Relaxed surfaces of YPtGe (Pnma)

Miller indices refer to the conventional cell with roughly a = 6.9 Å, b = 4.3 Å, c = 7.5 Å. A slab's termination, or an adsorbate's site, needn't be the most stable one. Unless it was free, the lattice is the bulk crystal's, which may come from another functional.

A (101) slab (8 Ge, 8 Pt and 8 Y atoms), relaxed in RPBE:
24
Lattice="4.4091 0 0 0 10.4787 0 0 0 23.6403" pbc="T T F"
Y 3.307 1.916 7.73
Y 1.102 7.221 7.814
Ge 1.102 10.388 7.75
Ge 1.102 3.961 8.122
Pt 3.307 5.17 8.103
Pt 3.307 9.391 8.546
Ge 3.307 7.087 9.778
Pt 1.102 1.924 9.86
Ge 3.307 0.852 10.641
Y 3.307 3.989 10.74
Y 1.102 9.227 10.727
Pt 1.102 6.252 10.842
Pt 3.307 9.875 12.799
Y 1.102 1.66 12.901
Y 3.307 6.901 12.913
Ge 1.102 4.797 12.999
Pt 3.307 3.724 13.78
Ge 1.102 9.04 13.862
Pt 1.102 6.737 15.094
Pt 1.102 0.478 15.538
Ge 3.307 1.688 15.518
Y 3.307 8.906 15.826
Y 1.102 3.732 15.91
Ge 3.307 5.739 15.89

A (101) slab with H added as an adsorbate (16 Ge, 1 H, 16 Pt and 16 Y atoms), relaxed in RPBE with the first 24 atoms held:
49
Lattice="8.8181 0 0 0 10.4787 0 0 0 23.6403" pbc="T T F"
Y 3.307 1.916 6.48
Y 7.716 1.916 6.48
Ge 1.102 10.388 6.5
Ge 5.511 10.388 6.5
Y 1.102 7.221 6.564
Y 5.511 7.221 6.564
Ge 1.102 3.961 6.872
Ge 5.511 3.961 6.872
Pt 3.307 5.17 6.853
Pt 7.716 5.17 6.853
Pt 3.307 9.391 7.296
Pt 7.716 9.391 7.296
Ge 3.307 7.087 8.528
Ge 7.716 7.087 8.528
Pt 1.102 1.924 8.61
Pt 5.511 1.924 8.61
Ge 3.307 0.852 9.391
Ge 7.716 0.852 9.391
Y 3.307 3.989 9.49
Y 7.716 3.989 9.49
Y 1.102 9.227 9.477
Y 5.511 9.227 9.477
Pt 1.102 6.252 9.592
Pt 5.511 6.252 9.592
Y 1.102 1.639 11.616
Y 5.511 1.652 11.593
Pt 3.311 9.947 11.625
Pt 7.712 9.947 11.625
Ge 1.102 4.79 11.733
Ge 5.511 4.807 11.733
Y 3.301 6.915 11.675
Y 7.722 6.915 11.675
Pt 3.307 3.743 12.54
Pt 7.716 3.743 12.54
Ge 5.511 8.989 12.622
Ge 1.102 9.053 12.611
Pt 1.102 6.718 13.811
Ge 3.281 1.529 13.91
Ge 7.741 1.529 13.91
Pt 5.511 6.714 13.86
Pt 5.511 0.463 14.283
Pt 1.102 0.466 14.578
Y 1.102 3.636 14.609
Y 5.511 3.687 14.593
Ge 3.295 5.703 14.637
Ge 7.727 5.703 14.637
Y 3.263 8.897 14.653
Y 7.76 8.897 14.653
H 1.102 9.748 15.799

A (101) slab with H added as an adsorbate (16 Ge, 1 H, 16 Pt and 16 Y atoms), relaxed in RPBE with the first 24 atoms held:
49
Lattice="8.8181 0 0 0 10.4787 0 0 0 23.6403" pbc="T T F"
Y 3.307 1.916 6.48
Y 7.716 1.916 6.48
Ge 1.102 10.388 6.5
Ge 5.511 10.388 6.5
Y 1.102 7.221 6.564
Y 5.511 7.221 6.564
Ge 1.102 3.961 6.872
Ge 5.511 3.961 6.872
Pt 3.307 5.17 6.853
Pt 7.716 5.17 6.853
Pt 3.307 9.391 7.296
Pt 7.716 9.391 7.296
Ge 3.307 7.087 8.528
Ge 7.716 7.087 8.528
Pt 1.102 1.924 8.61
Pt 5.511 1.924 8.61
Ge 3.307 0.852 9.391
Ge 7.716 0.852 9.391
Y 3.307 3.989 9.49
Y 7.716 3.989 9.49
Y 1.102 9.227 9.477
Y 5.511 9.227 9.477
Pt 1.102 6.252 9.592
Pt 5.511 6.252 9.592
Pt 3.307 9.842 11.513
Y 1.128 1.674 11.646
Y 5.485 1.674 11.646
Pt 7.716 9.898 11.555
Y 3.307 6.892 11.666
Y 7.716 6.914 11.668
Ge 1.088 4.802 11.764
Ge 5.525 4.802 11.764
Pt 3.307 3.73 12.535
Pt 7.716 3.724 12.581
Ge 1.1 9.061 12.612
Ge 5.514 9.061 12.612
Pt 1.08 6.768 13.839
Pt 5.533 6.768 13.839
Ge 7.716 1.688 14.199
Pt 1.089 0.527 14.295
Pt 5.525 0.527 14.295
Ge 3.307 1.682 14.288
Ge 7.716 5.711 14.639
Ge 3.307 5.817 14.638
Y 3.307 8.939 14.554
Y 7.716 8.908 14.568
Y 1.209 3.774 14.707
Y 5.404 3.774 14.707
H 3.307 2.871 15.59

A (101) slab with CH3 added as an adsorbate (1 C, 16 Ge, 3 H, 16 Pt and 16 Y atoms), relaxed in RPBE with the first 24 atoms held:
52
Lattice="8.8181 0 0 0 10.4787 0 0 0 23.6403" pbc="T T F"
Y 3.307 1.916 6.48
Y 7.716 1.916 6.48
Ge 1.102 10.388 6.5
Ge 5.511 10.388 6.5
Y 1.102 7.221 6.564
Y 5.511 7.221 6.564
Ge 1.102 3.961 6.872
Ge 5.511 3.961 6.872
Pt 3.307 5.17 6.853
Pt 7.716 5.17 6.853
Pt 3.307 9.391 7.296
Pt 7.716 9.391 7.296
Ge 3.307 7.087 8.528
Ge 7.716 7.087 8.528
Pt 1.102 1.924 8.61
Pt 5.511 1.924 8.61
Ge 3.307 0.852 9.391
Ge 7.716 0.852 9.391
Y 3.307 3.989 9.49
Y 7.716 3.989 9.49
Y 1.102 9.227 9.477
Y 5.511 9.227 9.477
Pt 1.102 6.252 9.592
Pt 5.511 6.252 9.592
Pt 7.716 9.869 11.534
Pt 3.307 9.882 11.558
Y 1.124 1.645 11.651
Y 5.489 1.645 11.651
Ge 1.101 4.788 11.726
Ge 5.513 4.788 11.726
Y 3.307 6.904 11.665
Y 7.716 6.875 11.787
Pt 7.716 3.589 12.423
Pt 3.307 3.73 12.556
Ge 1.087 9.06 12.632
Ge 5.526 9.06 12.632
Pt 1.121 6.769 13.852
Pt 5.492 6.769 13.852
Pt 1.119 0.52 14.305
Pt 5.495 0.52 14.305
Ge 3.307 1.737 14.251
Ge 7.716 1.728 14.335
Y 0.986 3.827 14.617
Y 5.628 3.827 14.617
Ge 3.307 5.732 14.644
Y 3.307 8.912 14.565
Y 7.716 8.996 14.686
Ge 7.716 6.051 15.046
C 7.716 7.421 16.76
H 6.803 8.032 16.917
H 8.629 8.032 16.917
H 7.716 6.692 17.582

A (101) slab with CH3 added as an adsorbate (1 C, 16 Ge, 3 H, 16 Pt and 16 Y atoms), relaxed in RPBE with the first 24 atoms held:
52
Lattice="8.8181 0 0 0 10.4787 0 0 0 23.6403" pbc="T T F"
Y 3.307 1.916 6.48
Y 7.716 1.916 6.48
Ge 1.102 10.388 6.5
Ge 5.511 10.388 6.5
Y 1.102 7.221 6.564
Y 5.511 7.221 6.564
Ge 1.102 3.961 6.872
Ge 5.511 3.961 6.872
Pt 3.307 5.17 6.853
Pt 7.716 5.17 6.853
Pt 3.307 9.391 7.296
Pt 7.716 9.391 7.296
Ge 3.307 7.087 8.528
Ge 7.716 7.087 8.528
Pt 1.102 1.924 8.61
Pt 5.511 1.924 8.61
Ge 3.307 0.852 9.391
Ge 7.716 0.852 9.391
Y 3.307 3.989 9.49
Y 7.716 3.989 9.49
Y 1.102 9.227 9.477
Y 5.511 9.227 9.477
Pt 1.102 6.252 9.592
Pt 5.511 6.252 9.592
Pt 3.307 9.907 11.52
Y 1.084 1.64 11.647
Y 5.529 1.64 11.647
Pt 7.716 9.853 11.56
Ge 1.106 4.78 11.737
Ge 5.508 4.78 11.737
Y 3.307 6.923 11.685
Y 7.716 6.898 11.664
Pt 3.307 3.696 12.512
Pt 7.716 3.705 12.53
Ge 1.149 9.003 12.636
Ge 5.465 9.003 12.636
Pt 1.096 6.681 13.811
Pt 5.517 6.681 13.811
Ge 3.307 1.661 14.186
Pt 1.094 0.468 14.25
Pt 5.52 0.468 14.25
Ge 7.716 1.695 14.328
Ge 3.307 5.664 14.571
Y 7.716 8.894 14.565
Y 1.083 3.701 14.673
Y 5.53 3.701 14.673
Ge 7.716 5.724 14.658
Y 3.307 8.882 14.9
C 3.307 8.905 17.282
H 3.307 7.885 17.708
H 2.423 9.425 17.698
H 4.19 9.425 17.698

A (101) slab with CH3 added as an adsorbate (1 C, 16 Ge, 3 H, 16 Pt and 16 Y atoms), relaxed in RPBE with the first 24 atoms held:
52
Lattice="8.8181 0 0 0 10.4787 0 0 0 23.6403" pbc="T T F"
Y 3.307 1.916 6.48
Y 7.716 1.916 6.48
Ge 1.102 10.388 6.5
Ge 5.511 10.388 6.5
Y 1.102 7.221 6.564
Y 5.511 7.221 6.564
Ge 1.102 3.961 6.872
Ge 5.511 3.961 6.872
Pt 3.307 5.17 6.853
Pt 7.716 5.17 6.853
Pt 3.307 9.391 7.296
Pt 7.716 9.391 7.296
Ge 3.307 7.087 8.528
Ge 7.716 7.087 8.528
Pt 1.102 1.924 8.61
Pt 5.511 1.924 8.61
Ge 3.307 0.852 9.391
Ge 7.716 0.852 9.391
Y 3.307 3.989 9.49
Y 7.716 3.989 9.49
Y 1.102 9.227 9.477
Y 5.511 9.227 9.477
Pt 1.102 6.252 9.592
Pt 5.511 6.252 9.592
Y 1.1 1.632 11.625
Y 5.525 1.652 11.59
Pt 7.718 9.928 11.615
Pt 3.293 9.962 11.635
Ge 1.104 4.796 11.737
Ge 5.512 4.805 11.731
Y 3.297 6.927 11.672
Y 7.718 6.911 11.67
Pt 3.31 3.748 12.531
Pt 7.72 3.73 12.539
Ge 5.499 8.999 12.604
Ge 1.094 9.07 12.659
Pt 1.098 6.718 13.807
Pt 5.505 6.708 13.844
Ge 3.27 1.537 13.89
Ge 7.763 1.523 13.928
Pt 5.505 0.48 14.278
Y 1.094 3.657 14.611
Y 5.527 3.684 14.585
Ge 3.295 5.699 14.628
Ge 7.724 5.712 14.643
Y 7.694 8.889 14.624
Pt 1.065 0.47 14.672
Y 3.279 8.907 14.663
C 1.778 9.882 16.507
H 1.669 8.775 16.611
H 2.825 10.155 16.786
H 1.175 10.3 17.325

A (101) slab (16 Ge, 16 Pt and 16 Y atoms), relaxed in RPBE with the first 24 atoms held:
48
Lattice="8.8181 0 0 0 10.4787 0 0 0 23.6403" pbc="T T F"
Y 3.307 1.916 6.48
Y 7.716 1.916 6.48
Ge 1.102 10.388 6.5
Ge 5.511 10.388 6.5
Y 1.102 7.221 6.564
Y 5.511 7.221 6.564
Ge 1.102 3.961 6.872
Ge 5.511 3.961 6.872
Pt 3.307 5.17 6.853
Pt 7.716 5.17 6.853
Pt 3.307 9.391 7.296
Pt 7.716 9.391 7.296
Ge 3.307 7.087 8.528
Ge 7.716 7.087 8.528
Pt 1.102 1.924 8.61
Pt 5.511 1.924 8.61
Ge 3.307 0.852 9.391
Ge 7.716 0.852 9.391
Y 3.307 3.989 9.49
Y 7.716 3.989 9.49
Y 1.102 9.227 9.477
Y 5.511 9.227 9.477
Pt 1.102 6.252 9.592
Pt 5.511 6.252 9.592
Pt 7.716 9.879 11.548
Pt 3.307 9.88 11.55
Y 1.101 1.659 11.656
Y 5.513 1.659 11.656
Y 3.307 6.902 11.665
Y 7.716 6.9 11.666
Ge 1.103 4.801 11.754
Ge 5.51 4.801 11.754
Pt 3.307 3.72 12.528
Pt 7.716 3.721 12.527
Ge 1.102 9.029 12.606
Ge 5.511 9.029 12.606
Pt 1.103 6.731 13.829
Pt 5.511 6.73 13.829
Pt 1.102 0.463 14.282
Pt 5.511 0.463 14.282
Ge 3.307 1.7 14.286
Ge 7.716 1.702 14.293
Ge 3.307 5.73 14.637
Ge 7.716 5.734 14.641
Y 3.307 8.911 14.569
Y 7.716 8.913 14.569
Y 1.1 3.727 14.672
Y 5.514 3.727 14.672
